Relaxed point defects in NaYO2 (P63/mmc)

Each is one defect in a periodic cell, named by the atoms that it adds and removes. Nearby atoms may have rearranged, and its site needn't be the most stable one. Unless it was free, the lattice is the bulk crystal's, which may come from another functional.

Y in place of one O atom (Na18O35Y19, charge -4, atomic moments summing to 0.6 μB), loosely relaxed in r2SCAN:
72
Lattice="10.1738 0 0 5.0869 8.8108 0 0 0 11.2571" pbc="T T T"
Y 5.085 2.909 0.034
Y 3.378 5.845 0.03
Y 6.793 5.846 0.025
Y 10.172 5.852 0.084
Y 8.493 8.771 0.112
Y 11.848 8.769 0.108
O 1.696 0.959 1.147
O 8.472 0.956 1.14
O 6.8 3.881 1.143
O 10.173 3.873 1.114
O 3.375 3.88 1.15
O 5.086 6.808 1.177
O 5.086 0.964 1.263
O 8.48 6.813 1.256
O 11.866 6.812 1.254
Na 3.338 1.997 2.84
Na 6.839 1.996 2.836
Na 8.482 4.842 2.845
Na 11.868 4.846 2.846
Na 5.09 4.938 2.828
Na 10.176 1.974 2.887
Na 6.727 7.918 2.893
Na 10.175 7.866 2.904
Na 13.622 7.919 2.893
O 1.763 1.031 4.342
O 8.418 1.036 4.337
O 3.408 3.987 4.315
O 6.777 3.99 4.312
O 5.093 0.999 4.366
O 10.181 4.017 4.36
O 5.082 6.915 4.357
O 8.497 6.925 4.37
O 11.859 6.925 4.369
Y 5.093 2.986 5.49
Y 6.789 5.941 5.536
Y 13.566 5.935 5.534
Y 3.359 0.071 5.602
Y 6.822 0.069 5.605
Y 10.177 5.916 5.552
Y 8.493 2.932 5.695
Y 11.868 2.942 5.701
Y 10.182 0.08 5.835
O 5.088 4.948 6.723
O 8.459 5.026 6.747
O 3.598 2.001 6.784
O 6.583 1.991 6.782
O 11.885 5.032 6.762
O 10.174 7.87 6.839
O 6.954 7.693 6.859
O 13.399 7.696 6.864
Y 10.186 1.702 8.051
Na 3.321 3.876 8.323
Na 6.863 3.87 8.316
Na 2.442 0.58 8.443
Na 7.737 0.587 8.445
Na 5.087 1.149 8.377
Na 10.167 4.518 8.389
Na 8.443 6.771 8.398
Na 11.907 6.771 8.399
Na 5.083 6.878 8.359
O 3.499 1.849 10.116
O 6.666 1.847 10.113
O 5.082 4.872 10.095
O 8.486 4.981 10.096
O 11.855 4.977 10.097
O 6.887 7.765 10.139
O 10.165 7.798 10.143
O 13.448 7.759 10.135
O 10.173 1.882 10.223
Y 1.71 2.909 11.13
Y 8.463 2.909 11.123
Y 5.084 8.749 11.207

Y in place of one Na atom (Na17O36Y19, charge +2), loosely relaxed in r2SCAN:
72
Lattice="10.1738 0 0 5.0869 8.8108 0 0 0 11.2571" pbc="T T T"
Y 5.084 2.941 0.002
Y 3.392 5.874 0.001
Y 6.775 5.874 0.002
Y 10.172 5.885 0.041
Y 8.484 8.81 0.039
Y 11.86 8.808 0.042
O 5.085 0.988 1.199
O 3.382 3.914 1.165
O 6.786 3.914 1.166
O 11.873 6.85 1.2
O 5.084 6.863 1.167
O 8.469 6.851 1.199
O 1.56 1.057 1.288
O 8.608 1.055 1.29
O 10.171 3.764 1.288
Na 3.459 2.014 2.814
Na 6.715 2.012 2.815
Y 10.173 1.959 2.816
Na 5.088 4.898 2.818
Na 8.391 4.929 2.815
Na 11.95 4.927 2.815
Na 13.579 7.744 2.815
Na 6.771 7.75 2.816
Na 10.17 7.834 2.815
O 1.567 1.055 4.341
O 8.611 1.055 4.342
O 10.175 3.763 4.343
O 5.089 0.988 4.43
O 8.472 6.849 4.43
O 11.879 6.848 4.432
O 3.389 3.911 4.464
O 6.793 3.912 4.463
O 5.091 6.861 4.465
Y 5.093 2.94 5.629
Y 3.398 5.87 5.629
Y 6.783 5.868 5.63
Y 10.174 5.883 5.589
Y 8.493 8.806 5.591
Y 11.863 8.809 5.588
Y 1.714 2.947 5.699
Y 8.462 2.947 5.701
Y 5.089 8.793 5.7
O 10.177 7.83 6.736
O 3.388 1.928 6.783
O 6.791 1.927 6.786
O 10.176 1.958 6.821
O 5.09 4.894 6.815
O 8.509 4.903 6.787
O 11.842 4.904 6.784
O 6.807 7.851 6.783
O 13.544 7.851 6.784
Na 1.716 0.965 8.442
Na 5.087 0.959 8.444
Na 8.453 0.964 8.445
Na 3.42 3.933 8.442
Na 6.753 3.933 8.445
Na 10.173 3.944 8.445
Na 5.086 6.82 8.443
Na 8.495 6.862 8.444
Na 11.85 6.864 8.444
O 3.382 1.93 10.101
O 6.785 1.929 10.103
O 10.17 1.959 10.065
O 5.083 4.896 10.073
O 8.502 4.906 10.104
O 11.838 4.906 10.103
O 6.801 7.852 10.102
O 13.538 7.853 10.102
O 10.17 7.833 10.152
Y 1.71 2.947 11.186
Y 8.458 2.947 11.187
Y 5.083 8.793 11.186

Y in place of one Na atom (Na17O36Y19, charge +1, atomic moments summing to 0.6 μB), loosely relaxed in r2SCAN:
72
Lattice="10.1738 0 0 5.0869 8.8108 0 0 0 11.2571" pbc="T T T"
Y 3.395 0.006 0.032
Y 6.781 0.008 0.031
Y 10.171 5.88 0.035
Y 5.081 8.785 0.025
O 5.088 6.799 1.149
O 5.085 0.991 1.196
O 8.516 1.07 1.238
O 3.384 3.917 1.158
O 6.788 3.918 1.162
O 11.874 6.849 1.192
O 8.469 6.851 1.192
O 1.648 1.093 1.252
O 10.179 3.78 1.251
Y 10.228 1.891 2.814
Na 3.471 2.02 2.815
Na 6.723 2.001 2.814
Na 5.089 4.89 2.819
Na 8.382 4.931 2.814
Na 11.95 4.926 2.816
Na 6.729 7.744 2.817
Na 10.182 7.843 2.815
Na 13.62 7.772 2.816
O 5.087 0.99 4.432
O 1.65 1.092 4.379
O 8.517 1.069 4.394
O 10.181 3.779 4.378
O 8.47 6.85 4.437
O 11.875 6.848 4.439
O 3.386 3.915 4.473
O 6.79 3.917 4.467
O 5.09 6.798 4.482
Y 3.398 0.005 5.598
Y 6.782 0.007 5.6
Y 5.09 2.94 5.634
Y 3.394 5.871 5.641
Y 6.78 5.869 5.648
Y 10.172 5.878 5.594
Y 5.083 8.785 5.606
Y 1.712 2.947 5.722
Y 8.463 2.942 5.697
O 3.398 1.935 6.806
O 6.776 1.939 6.809
O 10.172 1.94 6.812
O 5.085 4.885 6.831
O 8.499 4.907 6.806
O 11.843 4.912 6.807
O 10.168 7.827 6.753
O 6.792 7.855 6.776
O 13.555 7.851 6.782
Na 1.689 0.937 8.443
Na 8.481 0.95 8.443
Na 5.095 0.965 8.443
Na 3.426 3.932 8.443
Na 6.753 3.921 8.443
Na 10.149 3.943 8.444
Na 5.066 6.865 8.444
Na 8.501 6.873 8.444
Na 11.852 6.871 8.444
O 3.395 1.937 10.079
O 6.773 1.94 10.079
O 10.17 1.939 10.076
O 5.082 4.887 10.055
O 8.497 4.908 10.082
O 11.842 4.913 10.082
O 10.165 7.83 10.134
O 6.789 7.856 10.111
O 13.554 7.851 10.105
Y 1.711 2.947 11.165
Y 8.461 2.942 11.19
Y 3.394 5.872 11.247
Y 6.777 5.87 11.24
Y 5.087 2.943 11.254

One interstitial Na atom (Na39O76Y38, charge +1), relaxed in r2SCAN:
153
Lattice="-3.3913 -5.8739 11.2571 -8.4782 -2.9369 -11.2571 1.6956 -14.6847 0" pbc="T T T"
O -6.783 -13.684 -10.087
O -8.475 -4.837 -10.059
Na -6.78 -17.609 -8.442
Na -6.774 -15.225 -8.445
Na -6.783 -9.785 -8.439
Na -8.477 -6.869 -8.442
Na -6.425 -4.153 -8.445
O -8.427 -16.669 -6.827
O -5.137 -16.669 -6.826
O -6.782 -13.683 -6.8
O -8.478 -10.765 -6.808
O -5.085 -10.764 -6.804
O -6.78 -7.823 -6.807
O -5.069 -4.907 -6.801
O -8.475 -4.838 -6.828
Y -8.48 -14.68 -5.624
Y -5.083 -14.679 -5.622
Y -6.78 -11.74 -5.621
Y -3.391 -11.747 -5.623
Y -8.478 -8.811 -5.635
Y -5.084 -8.81 -5.622
Y -6.78 -5.879 -5.621
Y -5.083 -2.937 -5.625
Y -6.783 -17.621 -5.506
O -3.401 -15.671 -4.462
O -8.479 -12.729 -4.455
O -5.086 -12.731 -4.452
O -6.785 -9.782 -4.451
O -8.479 -6.842 -4.459
O -5.089 -6.849 -4.452
O -3.395 -3.913 -4.455
O -8.493 -18.609 -4.43
O -6.782 -15.646 -4.429
O -3.389 -9.789 -4.448
O -6.768 -3.923 -4.429
Na -6.778 -19.601 -2.79
Na -8.499 -16.625 -2.787
Na -5.068 -16.628 -2.787
Na -10.17 -13.704 -2.82
Na -6.781 -13.708 -2.816
Na -3.389 -13.702 -2.812
Na -8.476 -10.771 -2.82
Na -5.075 -10.764 -2.815
Na -1.694 -10.763 -2.811
Na -10.16 -7.827 -2.846
Na -6.779 -7.841 -2.811
Na -3.387 -7.831 -2.813
Na -5.087 -4.899 -2.811
Na -1.701 -4.9 -2.811
Na -3.392 -1.962 -2.817
O -8.479 -18.602 -1.172
O -5.09 -18.605 -1.171
O -10.175 -15.656 -1.18
O -6.781 -15.663 -1.171
O -3.386 -15.664 -1.176
O -8.479 -12.723 -1.176
O -5.078 -12.728 -1.176
O -1.685 -12.732 -1.166
O -10.159 -9.797 -1.202
O -6.784 -9.785 -1.174
O -3.389 -9.792 -1.174
O -0.001 -9.793 -1.174
O -8.487 -6.857 -1.17
O -5.087 -6.852 -1.174
O -1.693 -6.851 -1.176
O -3.387 -3.916 -1.174
O -1.709 -0.988 -1.2
Y -8.475 -20.553 -0.006
Y -10.175 -17.613 -0.004
Y -6.783 -17.621 0.002
Y -3.395 -17.626 -0.002
Y -8.476 -14.682 0
Y -5.085 -14.683 0.002
Y -1.701 -14.684 -0.005
Y -10.17 -11.753 -0.009
Y -6.773 -11.75 -0.008
Y -3.391 -11.747 0.006
Y -0.002 -11.743 -0.007
Y -8.473 -8.81 -0.005
Y -5.084 -8.81 -0.002
Y -1.696 -8.809 -0.002
Y -6.78 -5.876 0.006
Y -3.389 -5.876 -0.002
Y -0.001 -5.873 0.002
Y -1.696 -2.943 -0.006
O -8.528 -22.543 1.197
O -6.79 -19.585 1.181
O -1.711 -16.653 1.173
O -8.479 -16.637 1.181
O -5.088 -16.643 1.18
O -10.174 -13.696 1.179
O -6.779 -13.707 1.179
O -3.381 -13.71 1.182
O 0.05 -13.734 1.197
O -8.459 -10.779 1.171
O -5.082 -10.768 1.18
O -1.686 -10.772 1.179
O -6.789 -7.837 1.179
O -3.391 -7.832 1.177
O -0.003 -7.826 1.179
O -5.087 -4.9 1.18
O -1.695 -4.886 1.179
Na -6.775 -21.538 2.814
Na -5.084 -18.605 2.814
Na -8.439 -18.525 2.817
Na -0.365 -15.877 2.813
Na -6.785 -15.667 2.819
Na -3.465 -15.665 2.817
Na -8.433 -12.795 2.815
Na -5.086 -12.728 2.816
Na -1.699 -12.719 2.815
Na -6.707 -9.789 2.817
Na -3.388 -9.784 2.815
Na -0.04 -9.721 2.815
Na -5.086 -6.856 2.813
Na -1.701 -6.848 2.814
Na -3.427 -3.977 2.816
O -3.394 -19.583 4.447
O -1.687 -10.772 4.448
O -6.789 -7.837 4.448
O -3.391 -7.834 4.448
O -1.694 -4.885 4.445
O -6.789 -19.582 4.45
O -1.712 -16.651 4.455
O -5.09 -16.643 4.454
O -6.78 -13.708 4.453
O -3.384 -13.71 4.45
O -5.082 -10.769 4.451
Y -5.087 -20.56 5.622
Y -3.397 -17.625 5.633
Y -5.087 -14.684 5.633
Y -1.7 -14.681 5.633
Y -6.775 -11.751 5.636
Y -3.391 -11.747 5.625
Y -5.086 -8.811 5.629
Y -1.695 -8.809 5.627
Y -3.391 -5.876 5.625
Y -1.696 -2.941 5.63
O -5.089 -18.607 6.809
O -1.691 -18.601 6.796
O -3.385 -15.662 6.803
O -5.08 -12.727 6.808
O -1.685 -12.73 6.795
O -3.389 -9.79 6.804
O -5.087 -6.852 6.798
O -1.695 -6.851 6.797
Na -3.415 -19.571 8.415
Na -1.695 -16.638 8.439
Na -3.396 -13.704 8.44
Na -3.388 -7.856 8.413
O -1.695 -18.584 10.055
O -3.39 -9.778 10.089
Y -3.39 -5.873 11.134
